Relaxed structures from a DFT study of a Si vacancy near the interface of SiO2 on Si(001) under 1.5% biaxial tension

They can include metastable forms and reference structures, such as a clean host or a free molecule. Learned potentials proposed many of the starting structures, and made any amorphous part.

A periodic cell (H6O69Si132, charge -4), relaxed in r2SCAN:
207
Lattice="11.0519 0 0 0 11.0519 0 0.5807 0.1501 29.684" pbc="T T T"
O 2.825 8.3 0.174
O 8.428 2.712 0.28
Si 4.447 4.163 0.716
Si 1.674 7.201 0.678
Si 3.949 9.423 0.698
Si 1.312 1.28 0.791
Si 7.338 1.581 0.833
Si 7.572 7.49 0.836
Si 9.273 9.228 0.766
Si 9.538 3.781 0.918
Si 2.847 5.484 1.893
Si 8.425 5.563 2.002
Si 0.054 8.309 1.998
Si 5.632 8.31 1.966
Si 2.838 11.039 2.029
Si 5.741 2.792 2.098
Si 8.395 10.973 2.106
Si 11.065 2.602 2.215
Si 1.484 4.113 3.335
Si 4.259 6.857 3.298
Si 4.268 1.378 3.354
Si 7.068 4.195 3.436
Si 9.832 6.858 3.396
Si 1.433 9.668 3.389
Si 6.917 9.684 3.422
Si 9.735 1.238 3.546
Si 2.875 2.755 4.686
Si 0.14 5.482 4.734
Si 5.623 5.535 4.728
Si 2.85 8.245 4.663
Si 8.373 8.26 4.688
Si 8.388 2.733 4.78
Si 11.144 10.961 4.839
Si 5.593 11.067 4.768
Si 7 1.348 6.138
Si 1.489 1.365 6.065
Si 4.249 4.139 6.056
Si 9.795 4.113 6.087
Si 1.471 6.891 6.093
Si 7.009 6.906 6.089
Si 4.213 9.634 6.05
Si 9.725 9.587 6.141
Si 11.161 2.717 7.433
Si 5.632 2.778 7.415
Si 2.885 5.525 7.413
Si 8.414 5.505 7.415
Si 5.615 8.303 7.422
Si 2.837 11.019 7.405
Si 11.061 8.183 7.498
Si 8.332 10.946 7.511
Si 4.229 1.391 8.705
Si 1.516 4.112 8.738
Si 1.432 9.633 8.744
Si 9.763 1.323 8.78
Si 7.001 4.174 8.765
Si 4.292 6.878 8.774
Si 9.621 6.877 8.931
Si 6.989 9.522 8.932
Si 11.172 5.483 10.039
Si 5.598 11.091 10.033
Si 2.926 2.778 10.085
Si 8.408 2.78 10.088
Si 2.882 8.306 10.067
Si 11.09 10.946 10.136
Si 5.877 5.743 10.157
Si 7.797 7.733 10.608
Si 4.401 4.235 11.317
Si 9.579 9.451 11.287
Si 1.521 1.346 11.36
Si 6.977 1.406 11.407
Si 9.827 4.151 11.444
Si 1.508 6.871 11.376
Si 4.248 9.745 11.414
Si 5.865 8.356 12.39
Si 8.436 5.72 12.543
Si 8.366 10.994 12.63
Si 11.253 2.745 12.687
Si 3.011 5.558 12.683
Si 11.106 8.227 12.656
Si 5.674 2.87 12.794
Si 2.886 11.111 12.796
Si 9.769 1.332 13.866
Si 4.476 7.072 13.862
Si 1.46 9.575 13.941
Si 1.628 4.144 14.009
Si 7.167 4.316 14.038
Si 6.964 9.677 14.015
Si 9.82 6.861 14.112
Si 4.293 1.474 14.188
Si 11.055 10.909 15.18
Si 8.527 2.759 15.278
Si 2.934 8.283 15.254
Si 11.308 5.482 15.377
Si 5.87 5.862 15.367
Si 8.393 8.331 15.386
Si 3.112 3.058 15.544
Si 5.698 11.092 15.462
O 1.066 0.854 15.955
Si 10.296 3.702 16.539
Si 4.306 4.748 16.605
Si 1.866 6.662 16.641
Si 4.117 9.756 16.643
Si 9.518 9.915 16.649
Si 7.423 1.199 16.669
Si 0.85 2.06 17.003
O 2.366 2.656 17.023
Si 7.035 7.242 16.988
O 3.103 5.722 17.225
O 8.495 11.102 17.217
H 3.211 10.629 17.452
O 5.143 4.111 17.881
H 9.914 4.061 17.928
O 1.081 7.323 17.946
O 6.912 2.072 17.986
O 10.129 9.137 17.994
Si 5.517 8.651 18.113
O 0.378 1.317 18.384
Si 6.443 3.493 18.596
O 7.682 4.553 18.69
O 9.699 6.57 18.734
Si 10.772 7.804 18.661
Si 8.111 6.136 18.863
O 6.134 9.93 19.006
O 4.919 7.647 19.312
Si 11.133 1.252 19.946
O 5.946 3.181 20.109
O 11.207 8.26 20.176
O 9.536 1.183 20.309
O 4.85 0.784 20.52
O 7.855 6.392 20.493
Si 5.81 10.532 20.464
O 0.715 10.916 20.538
O 0.734 2.579 20.591
O 3.361 2.909 20.768
Si 4.86 2.35 20.946
Si 4.715 7.799 20.903
O 1.763 4.985 21.142
Si 11.104 9.555 21.128
O 7.21 11.014 21.112
O 3.19 7.349 21.26
O 5.055 9.347 21.309
Si 8.765 0.23 21.379
Si 1.917 3.359 21.353
O 9.53 9.854 21.416
O 5.673 6.834 21.785
Si 7.155 6.205 21.937
Si 2.458 6.139 22.046
O 7.076 4.645 22.426
O 5.351 2.551 22.486
O 0.784 9.241 22.537
O 8.88 0.942 22.822
O 1.716 2.918 22.895
O 3.589 5.329 22.878
O 1.405 6.759 23.106
O 7.906 7.029 23.13
Si 6.315 3.533 23.341
H 2.143 3.403 23.608
Si 0.714 8.106 23.682
O 10.241 7.767 24.036
O 7.331 2.577 24.171
Si 8.231 1.226 24.264
O 5.408 4.342 24.417
Si 4.032 5.18 24.415
Si 8.768 7.311 24.474
O 7.347 10.968 24.707
O 1.449 8.629 25.01
O 2.809 4.339 25.087
O 4.223 6.646 25.052
O 9.482 1.51 25.252
O 8.876 5.919 25.314
O 8.148 8.523 25.382
O 5.622 8.897 25.479
H 2.919 10.62 25.511
Si 7.042 9.688 25.686
O 0.815 2.754 25.881
Si 2.238 9.485 26.145
Si 4.706 7.727 26.166
Si 10.374 2.272 26.371
Si 2.092 3.633 26.368
O 9.568 3.655 26.708
O 3.381 8.469 26.75
Si 9.145 5.232 26.768
O 3.217 2.687 27.031
O 5.433 4.163 27.146
O 1.186 10.068 27.23
O 7.015 10.333 27.173
O 5.553 6.857 27.25
O 1.644 4.815 27.352
O 10.613 1.16 27.528
O 5.426 1.437 27.483
O 10.364 6.065 27.458
O 7.748 5.354 27.566
Si 4.665 2.846 27.751
Si 6.16 5.456 27.847
Si 6.223 0.223 28.254
Si 0.597 5.562 28.346
Si 11.279 10.9 28.27
O 10.16 9.892 28.863
O 1.421 6.767 29.027
O 5.172 10.324 29.033
H 7.85 7.384 29.084
O 7.302 0.954 29.191
O 4.487 3.173 29.314
O 11.067 4.463 29.355
O 5.879 5.378 29.433
O 1.08 0.342 29.528
H 2.448 2.388 29.51

A periodic cell (H6O69Si132, charge -3, net moment 1 μB), relaxed in r2SCAN:
207
Lattice="11.0519 0 0 0 11.0519 0 0.5807 0.1501 29.684" pbc="T T T"
O 2.821 8.294 0.179
O 8.422 2.71 0.282
Si 4.443 4.16 0.701
Si 1.669 7.192 0.664
Si 3.947 9.421 0.683
Si 1.298 1.266 0.776
Si 7.33 1.576 0.82
Si 7.556 7.477 0.818
Si 9.266 9.222 0.759
Si 9.536 3.782 0.899
Si 2.844 5.48 1.891
Si 8.418 5.562 2.001
Si 0.056 8.302 1.995
Si 5.629 8.305 1.967
Si 2.831 11.036 2.026
Si 5.734 2.789 2.092
Si 8.389 10.975 2.106
Si 11.063 2.604 2.21
Si 1.48 4.113 3.334
Si 4.252 6.852 3.304
Si 4.264 1.373 3.35
Si 7.061 4.187 3.437
Si 9.826 6.857 3.395
Si 1.427 9.665 3.389
Si 6.915 9.68 3.422
Si 9.735 1.238 3.543
Si 2.87 2.75 4.691
Si 0.132 5.478 4.74
Si 5.621 5.531 4.733
Si 2.834 8.239 4.676
Si 8.37 8.257 4.7
Si 8.382 2.72 4.79
Si 11.139 10.959 4.846
Si 5.587 11.059 4.771
Si 6.994 1.331 6.147
Si 1.486 1.361 6.07
Si 4.246 4.135 6.056
Si 9.792 4.104 6.09
Si 1.453 6.886 6.107
Si 7.005 6.902 6.093
Si 4.204 9.631 6.053
Si 9.721 9.586 6.151
Si 11.159 2.713 7.439
Si 5.627 2.769 7.415
Si 2.879 5.519 7.414
Si 8.413 5.498 7.416
Si 5.612 8.304 7.423
Si 2.834 11.016 7.411
Si 11.043 8.184 7.522
Si 8.328 10.932 7.532
Si 4.227 1.387 8.708
Si 1.515 4.109 8.74
Si 9.76 1.321 8.788
Si 7.003 4.162 8.756
Si 4.283 6.88 8.766
Si 1.43 9.631 8.753
Si 9.599 6.859 8.955
Si 6.981 9.498 8.956
Si 11.18 5.483 10.045
Si 5.602 11.094 10.036
Si 2.929 2.779 10.086
Si 8.409 2.781 10.095
Si 5.864 5.729 10.128
Si 2.885 8.306 10.074
Si 11.088 10.944 10.142
Si 7.759 7.678 10.673
Si 4.402 4.235 11.328
Si 9.578 9.446 11.306
Si 1.525 1.347 11.367
Si 6.981 1.409 11.413
Si 9.837 4.15 11.445
Si 1.513 6.875 11.383
Si 4.253 9.752 11.415
Si 5.881 8.382 12.407
Si 8.471 5.739 12.551
Si 8.378 11.005 12.638
Si 11.262 2.749 12.697
Si 3.016 5.563 12.688
Si 11.121 8.24 12.667
Si 2.897 0.066 12.803
Si 5.681 2.875 12.799
Si 9.778 1.34 13.874
Si 4.492 7.068 13.863
Si 1.475 9.585 13.948
Si 1.636 4.149 14.016
Si 7.167 4.335 14.035
Si 6.985 9.693 14.029
Si 9.838 6.882 14.127
Si 4.299 1.483 14.194
Si 2.954 8.292 15.247
Si 11.068 10.919 15.186
Si 8.538 2.78 15.272
Si 11.316 5.487 15.381
Si 5.879 5.871 15.377
Si 8.404 8.344 15.399
Si 5.702 11.102 15.465
Si 3.117 3.065 15.555
O 1.079 0.876 15.943
Si 10.303 3.711 16.546
Si 4.311 4.757 16.612
Si 1.874 6.675 16.637
Si 4.126 9.763 16.644
Si 7.425 1.218 16.663
Si 9.529 9.933 16.658
Si 0.855 2.065 17.01
O 2.37 2.667 17.031
Si 7.044 7.251 16.996
O 3.105 5.733 17.22
O 8.504 11.126 17.204
H 3.208 10.637 17.436
O 5.147 4.128 17.887
H 9.912 4.076 17.929
O 1.084 7.351 17.926
O 6.912 2.089 17.975
O 10.129 9.154 18.003
Si 5.521 8.658 18.119
O 0.375 1.305 18.375
Si 6.447 3.504 18.602
O 7.689 4.562 18.686
O 9.708 6.582 18.725
Si 10.779 7.819 18.662
Si 8.123 6.142 18.867
O 6.138 9.939 19.002
O 4.921 7.652 19.308
Si 11.138 1.252 19.943
O 5.952 3.184 20.109
O 11.221 8.266 20.174
O 9.542 1.185 20.307
O 4.856 0.788 20.518
O 7.866 6.398 20.492
Si 5.815 10.536 20.466
O 0.724 10.92 20.539
O 0.742 2.587 20.567
O 3.366 2.913 20.765
Si 4.864 2.353 20.947
Si 4.717 7.8 20.902
O 1.768 4.989 21.13
Si 11.113 9.56 21.131
O 7.217 11.015 21.109
Si 1.919 3.363 21.342
O 3.193 7.352 21.257
O 5.062 9.347 21.306
Si 8.772 0.231 21.378
O 9.538 9.856 21.414
O 5.677 6.83 21.775
Si 7.16 6.206 21.934
Si 2.46 6.141 22.04
O 7.084 4.645 22.421
O 5.355 2.554 22.486
O 0.788 9.241 22.54
O 8.882 0.943 22.821
O 1.704 2.919 22.881
O 3.589 5.326 22.872
O 1.407 6.758 23.103
O 7.905 7.032 23.128
Si 6.321 3.536 23.339
H 2.146 3.39 23.595
Si 0.716 8.103 23.68
O 10.243 7.762 24.038
O 7.333 2.579 24.172
Si 8.228 1.224 24.26
O 5.415 4.351 24.413
Si 4.032 5.178 24.407
Si 8.769 7.309 24.47
O 7.342 10.968 24.703
O 1.449 8.624 25.012
O 2.815 4.326 25.079
O 4.212 6.643 25.052
O 9.476 1.501 25.256
O 8.871 5.916 25.31
O 8.148 8.521 25.38
O 5.619 8.893 25.474
H 2.906 10.626 25.523
Si 7.04 9.684 25.675
O 0.811 2.746 25.88
Si 2.233 9.48 26.146
Si 4.701 7.725 26.16
Si 10.37 2.266 26.367
Si 2.089 3.627 26.355
O 9.567 3.65 26.711
Si 9.139 5.226 26.76
O 3.381 8.471 26.753
O 3.207 2.68 27.033
O 5.425 4.158 27.144
O 5.549 6.855 27.246
O 1.177 10.051 27.239
O 7.013 10.326 27.167
O 1.642 4.814 27.339
O 10.609 1.154 27.532
O 5.422 1.434 27.482
O 10.354 6.062 27.46
O 7.744 5.347 27.565
Si 4.657 2.842 27.743
Si 6.155 5.453 27.835
Si 6.22 0.218 28.239
Si 0.593 5.557 28.328
Si 11.265 10.888 28.263
O 10.14 9.881 28.861
O 1.413 6.762 29.022
O 5.17 10.321 29.028
H 7.842 7.382 29.064
O 7.3 0.943 29.186
O 4.479 3.165 29.312
O 11.072 4.458 29.348
O 5.873 5.376 29.426
O 1.051 0.319 29.541
H 2.436 2.36 29.483

A periodic cell (H6O69Si132), relaxed in r2SCAN:
207
Lattice="11.0519 0 0 0 11.0519 0 0.5807 0.1501 29.684" pbc="T T T"
O 2.864 8.325 0.195
O 8.455 2.753 0.292
Si 1.707 7.222 0.647
Si 1.329 1.297 0.746
Si 4.479 4.195 0.682
Si 3.988 9.46 0.664
Si 7.363 1.612 0.802
Si 7.602 7.52 0.807
Si 9.315 9.269 0.775
Si 9.577 3.825 0.88
Si 2.886 5.518 1.889
Si 2.877 0.03 2.007
Si 8.465 5.612 1.992
Si 0.112 8.334 2.001
Si 5.679 8.349 1.956
Si 5.776 2.832 2.085
Si 8.435 11.039 2.115
Si 0.058 2.653 2.192
Si 4.309 1.412 3.34
Si 1.52 4.151 3.329
Si 4.304 6.893 3.289
Si 7.098 4.247 3.42
Si 9.881 6.886 3.397
Si 1.482 9.72 3.374
Si 6.968 9.722 3.41
Si 9.78 1.321 3.545
Si 2.909 2.784 4.685
Si 5.662 5.573 4.729
Si 2.9 8.293 4.656
Si 8.428 8.3 4.685
Si 5.648 0.053 4.761
Si 8.436 2.828 4.797
Si 0.18 5.504 4.76
Si 0.139 11.026 4.816
Si 4.284 4.168 6.044
Si 4.265 9.679 6.046
Si 1.52 1.407 6.07
Si 7.051 1.424 6.104
Si 1.537 6.925 6.069
Si 7.065 6.943 6.073
Si 9.785 9.648 6.105
Si 9.84 4.173 6.179
Si 5.671 2.813 7.403
Si 2.911 5.538 7.405
Si 5.673 8.316 7.397
Si 11.184 8.293 7.441
Si 2.891 11.071 7.383
Si 11.195 2.707 7.499
Si 8.456 5.638 7.503
Si 8.428 11.057 7.452
Si 4.239 1.444 8.686
Si 4.329 6.902 8.733
Si 1.544 9.665 8.745
Si 1.505 4.173 8.753
Si 7.09 4.154 8.753
Si 6.989 9.729 8.782
Si 9.841 1.25 8.904
Si 9.787 7.1 8.938
Si 5.565 0.08 10.032
Si 8.431 2.735 10.118
Si 2.917 2.804 10.069
Si 5.718 5.535 10.077
Si 11.175 5.554 10.096
Si 2.945 8.286 10.051
Si 0.232 10.853 10.291
Si 8.345 8.599 10.378
Si 1.599 1.362 11.399
Si 6.964 1.37 11.405
Si 9.826 4.14 11.437
Si 4.336 4.152 11.403
Si 1.574 6.892 11.381
Si 7.043 6.939 11.443
Si 4.255 9.728 11.414
Si 8.277 10.676 12.34
Si 11.24 8.416 12.499
Si 11.215 2.679 12.689
Si 5.601 8.296 12.706
Si 5.659 2.804 12.841
Si 2.959 5.503 12.752
Si 8.46 5.559 12.771
Si 2.945 11.111 12.842
Si 9.722 1.077 13.649
Si 1.57 4.084 14.032
Si 9.855 7.022 14.018
Si 1.517 9.591 13.981
Si 6.976 9.63 14.039
Si 4.322 6.938 14.079
Si 7.101 4.194 14.156
Si 4.297 1.448 14.252
Si 8.538 2.559 15.138
Si 11.031 10.876 15.159
Si 11.271 5.512 15.31
Si 2.868 8.262 15.373
Si 8.391 8.32 15.409
Si 5.853 5.794 15.495
Si 5.704 11.053 15.477
Si 3.07 3.028 15.587
O 0.944 0.965 15.837
Si 10.213 3.692 16.397
Si 7.429 1.151 16.673
Si 4.259 4.686 16.703
Si 1.801 6.627 16.705
Si 4.117 9.742 16.682
Si 9.53 9.891 16.679
Si 0.762 2.08 16.995
O 2.297 2.63 17.032
Si 7.041 7.228 17.027
O 3.033 5.669 17.237
O 8.498 11.068 17.224
H 3.217 10.69 17.405
H 9.594 4.062 17.684
O 6.918 2.1 17.904
O 5.068 4.042 17.97
O 1.034 7.254 18.001
O 10.128 9.087 17.984
Si 5.519 8.656 18.169
O 11.306 1.298 18.319
Si 6.42 3.456 18.639
O 7.625 4.552 18.689
O 9.671 6.531 18.741
Si 10.737 7.768 18.723
Si 8.09 6.111 18.915
O 6.118 9.949 19.016
O 4.941 7.622 19.321
Si 11.111 1.248 19.921
O 5.995 3.077 20.137
O 11.16 8.251 20.21
O 9.526 1.204 20.316
O 0.78 2.573 20.482
O 7.832 6.391 20.512
Si 5.804 10.527 20.506
O 0.701 10.902 20.471
O 4.817 0.754 20.566
O 3.388 2.934 20.759
Si 4.709 7.773 20.927
Si 4.856 2.321 20.993
O 1.753 4.983 21.12
Si 11.096 9.573 21.146
O 7.209 11.024 21.114
O 3.178 7.337 21.232
Si 1.92 3.357 21.317
O 5.07 9.315 21.317
Si 8.76 0.259 21.404
O 9.53 9.886 21.441
O 5.659 6.802 21.8
Si 2.439 6.136 22.037
Si 7.144 6.19 21.973
O 7.079 4.626 22.429
O 5.344 2.544 22.524
O 0.804 9.268 22.535
O 8.87 0.988 22.832
O 1.679 2.887 22.842
O 3.574 5.333 22.869
O 1.393 6.774 23.089
O 7.898 7.027 23.142
Si 6.312 3.534 23.369
H 2.109 3.352 23.567
Si 0.716 8.123 23.675
O 10.237 7.797 24.016
O 7.323 2.592 24.217
Si 8.23 1.246 24.284
O 5.409 4.373 24.423
Si 4.023 5.194 24.403
Si 8.778 7.323 24.472
O 7.355 10.976 24.706
O 1.446 8.636 25.012
O 2.813 4.328 25.069
O 4.204 6.657 25.056
O 9.479 1.52 25.28
O 8.903 5.931 25.314
O 8.151 8.523 25.391
O 5.622 8.916 25.475
H 2.902 10.649 25.511
Si 7.05 9.693 25.671
O 0.823 2.757 25.9
Si 2.239 9.498 26.134
Si 4.7 7.747 26.151
Si 10.379 2.288 26.379
Si 2.103 3.644 26.354
O 9.588 3.676 26.741
Si 9.16 5.252 26.764
O 3.385 8.495 26.755
O 3.225 2.711 27.053
O 5.448 4.19 27.156
O 5.556 6.888 27.249
O 1.192 10.069 27.248
O 7.037 10.341 27.169
O 1.67 4.845 27.334
O 5.458 1.472 27.489
O 10.37 6.094 27.478
O 10.619 1.183 27.559
O 7.768 5.39 27.579
Si 4.681 2.873 27.74
Si 6.176 5.494 27.824
Si 6.256 0.249 28.221
Si 0.625 5.593 28.31
Si 11.289 10.914 28.258
O 10.17 9.907 28.887
O 1.444 6.794 29.027
O 5.203 10.361 29.029
H 7.901 7.422 29.055
O 7.333 0.96 29.194
O 4.512 3.188 29.323
O 11.126 4.499 29.357
O 5.9 5.421 29.429
H 2.461 2.394 29.457
O 1.073 0.335 29.556

A periodic cell (H6O69Si132, charge +2), relaxed in r2SCAN:
207
Lattice="11.0519 0 0 0 11.0519 0 0.5807 0.1501 29.684" pbc="T T T"
O 2.854 8.347 0.184
O 8.448 2.774 0.279
Si 1.692 7.245 0.612
Si 3.98 9.48 0.633
Si 1.312 1.314 0.711
Si 4.464 4.214 0.653
Si 7.356 1.634 0.774
Si 7.588 7.543 0.779
Si 9.298 9.29 0.75
Si 9.569 3.85 0.852
Si 2.875 5.544 1.86
Si 5.667 8.371 1.931
Si 2.87 0.058 1.971
Si 8.453 5.637 1.962
Si 0.103 8.365 1.968
Si 8.422 0.01 2.095
Si 5.768 2.857 2.057
Si 0.052 2.679 2.162
Si 4.296 1.44 3.3
Si 1.511 4.179 3.294
Si 4.299 6.913 3.259
Si 1.484 9.744 3.339
Si 7.088 4.273 3.388
Si 9.868 6.923 3.355
Si 6.947 9.747 3.387
Si 9.777 1.343 3.512
Si 2.909 2.821 4.647
Si 2.906 8.321 4.627
Si 5.621 0.09 4.734
Si 0.179 5.553 4.704
Si 5.655 5.599 4.703
Si 8.411 8.326 4.652
Si 8.429 2.853 4.753
Si 0.14 11.047 4.776
Si 1.521 1.434 6.019
Si 4.28 4.195 6.022
Si 1.546 6.948 6.027
Si 7.051 6.975 6.047
Si 4.265 9.7 6.038
Si 7.03 1.458 6.058
Si 9.827 4.236 6.099
Si 9.779 9.675 6.055
Si 2.886 0.069 7.367
Si 0.174 2.815 7.382
Si 5.666 2.843 7.383
Si 2.923 5.582 7.384
Si 5.685 8.347 7.403
Si 11.165 8.297 7.377
Si 8.41 11.084 7.379
Si 8.44 5.653 7.455
Si 9.776 1.427 8.717
Si 4.267 1.45 8.684
Si 1.533 4.196 8.722
Si 7.072 4.202 8.733
Si 4.321 6.946 8.743
Si 1.526 9.63 8.702
Si 7.042 9.753 8.782
Si 9.813 7.069 8.878
Si 0.375 0.23 9.856
Si 5.599 0.08 10.034
Si 2.963 2.848 10.044
Si 8.415 2.799 10.098
Si 11.173 5.529 10.069
Si 5.733 5.587 10.082
Si 2.926 8.317 10.09
Si 8.436 8.55 10.313
Si 1.625 1.431 11.406
Si 7.001 1.38 11.394
Si 9.833 4.145 11.441
Si 4.38 4.165 11.407
Si 1.587 6.822 11.37
Si 4.282 9.733 11.416
Si 7.098 6.963 11.464
Si 8.341 10.752 12.41
Si 11.216 2.704 12.713
Si 5.629 8.304 12.713
Si 2.984 5.467 12.791
Si 8.445 5.513 12.8
Si 2.933 11.085 12.815
Si 5.674 2.786 12.856
Si 0.297 7.969 12.906
Si 9.749 1.128 13.722
Si 1.485 9.597 13.994
Si 1.583 4.061 14.079
Si 4.335 6.941 14.086
Si 7.019 9.615 14.053
Si 4.293 1.419 14.247
Si 7.09 4.17 14.2
Si 9.787 6.828 14.242
Si 8.54 2.561 15.217
Si 11.018 10.865 15.209
Si 2.854 8.233 15.388
Si 11.28 5.387 15.456
Si 5.849 5.794 15.521
Si 8.375 8.298 15.486
Si 5.71 11.032 15.476
Si 3.094 2.995 15.617
O 1.006 0.901 15.858
Si 10.235 3.579 16.537
Si 7.414 1.129 16.714
Si 4.268 4.671 16.735
Si 4.103 9.737 16.675
Si 9.53 9.872 16.741
Si 1.801 6.603 16.767
Si 0.819 1.982 17.056
O 2.337 2.579 17.056
Si 7.016 7.21 17.079
O 8.482 11.043 17.248
O 3.048 5.655 17.265
H 3.209 10.709 17.368
H 9.658 3.944 17.844
O 6.904 2.077 17.933
O 5.086 4.03 17.983
O 1.042 7.26 18.04
O 10.14 9.078 18.03
Si 5.48 8.643 18.195
O 11.385 1.163 18.353
Si 6.427 3.441 18.677
O 7.639 4.533 18.684
O 9.671 6.519 18.737
Si 10.74 7.755 18.781
Si 8.098 6.087 18.95
O 6.065 9.954 19.003
O 4.881 7.616 19.322
Si 11.148 1.19 19.962
O 6.001 3.074 20.167
O 9.552 1.148 20.303
O 11.15 8.228 20.264
O 0.796 2.548 20.461
O 7.837 6.373 20.53
Si 5.797 10.515 20.521
O 0.735 10.864 20.549
O 4.829 0.751 20.59
O 3.393 2.925 20.759
Si 4.677 7.76 20.942
Si 4.855 2.316 21.026
O 1.747 4.965 21.115
O 7.231 10.973 21.08
O 3.147 7.331 21.249
Si 11.111 9.544 21.222
Si 1.922 3.341 21.318
O 5.063 9.298 21.317
Si 8.768 0.238 21.415
O 9.549 9.874 21.51
O 5.641 6.775 21.773
Si 7.125 6.177 21.99
Si 2.426 6.111 22.05
O 7.073 4.615 22.438
O 5.337 2.541 22.553
O 0.826 9.223 22.596
O 8.837 1.025 22.81
O 1.672 2.864 22.836
O 3.579 5.314 22.86
O 1.384 6.722 23.12
O 7.854 7.035 23.152
Si 6.308 3.534 23.395
H 2.091 3.326 23.57
Si 0.704 8.063 23.72
O 10.214 7.748 24.005
O 7.316 2.597 24.247
Si 8.225 1.252 24.281
O 5.41 4.388 24.438
Si 4.019 5.199 24.401
Si 8.75 7.311 24.477
O 7.363 10.972 24.69
O 4.192 6.669 25.042
O 2.808 4.333 25.061
O 1.4 8.55 25.083
O 9.486 1.515 25.265
O 8.857 5.913 25.31
O 8.15 8.52 25.398
H 2.845 10.607 25.449
O 5.62 8.925 25.459
Si 7.05 9.694 25.657
O 0.815 2.772 25.89
Si 4.7 7.758 26.135
Si 2.22 9.472 26.135
Si 2.097 3.652 26.342
Si 10.375 2.293 26.365
O 9.575 3.67 26.744
Si 9.143 5.244 26.757
O 3.395 8.506 26.762
O 3.214 2.717 27.048
O 5.441 4.202 27.155
O 5.562 6.899 27.232
O 7.037 10.351 27.155
O 1.674 4.855 27.329
O 1.203 10.071 27.266
O 5.455 1.487 27.479
O 10.359 6.098 27.453
O 10.623 1.193 27.553
O 7.768 5.39 27.602
Si 4.671 2.884 27.725
Si 6.173 5.507 27.81
Si 6.254 0.262 28.195
Si 11.281 10.923 28.244
Si 0.618 5.611 28.279
O 10.149 9.923 28.871
O 1.428 6.82 29.003
H 7.878 7.448 29.031
O 5.202 10.378 29.013
O 7.327 0.969 29.184
O 4.497 3.196 29.316
H 2.436 2.401 29.41
O 11.126 4.53 29.35
O 5.883 5.446 29.42
O 1.038 0.336 29.571
